Relaxed crystal structures

Tl2PbSnTe4 (I-42m), relaxed in r2SCAN+rVV10:
{"group": "I-42m", "cell": {"a": 8.392, "c": 7.729}, "sites": [["Tl", "4c", 0, 0.5, 0], ["Pb", "2a", 0, 0, 0], ["Sn", "2b", 0, 0, 0.5], ["Te", "8i", 0.1896, 0.1896, 0.2858]]}

Cs2PbCdTe4 (I-42m), relaxed in r2SCAN+rVV10:
{"group": "I-42m", "cell": {"a": 9.109, "c": 7.558}, "sites": [["Cs", "4c", 0, 0.5, 0], ["Cd", "2a", 0, 0, 0], ["Pb", "2b", 0, 0, 0.5], ["Te", "8i", 0.1687, 0.1687, 0.2518]]}
